Relaxed crystal structures

Sc3MgH6 (R-3m), relaxed in r2SCAN:
{"group": "R-3m", "cell": {"a": 3.346, "c": 32.381}, "sites": [["Mg", "3a", 0, 0, 0], ["Sc", "3b", 0, 0, 0.5], ["Sc", "6c", 0, 0, 0.2505], ["H", "6c", 0, 0, 0.0611], ["H", "6c", 0, 0, 0.1884], ["H", "6c", 0, 0, 0.4361]]}
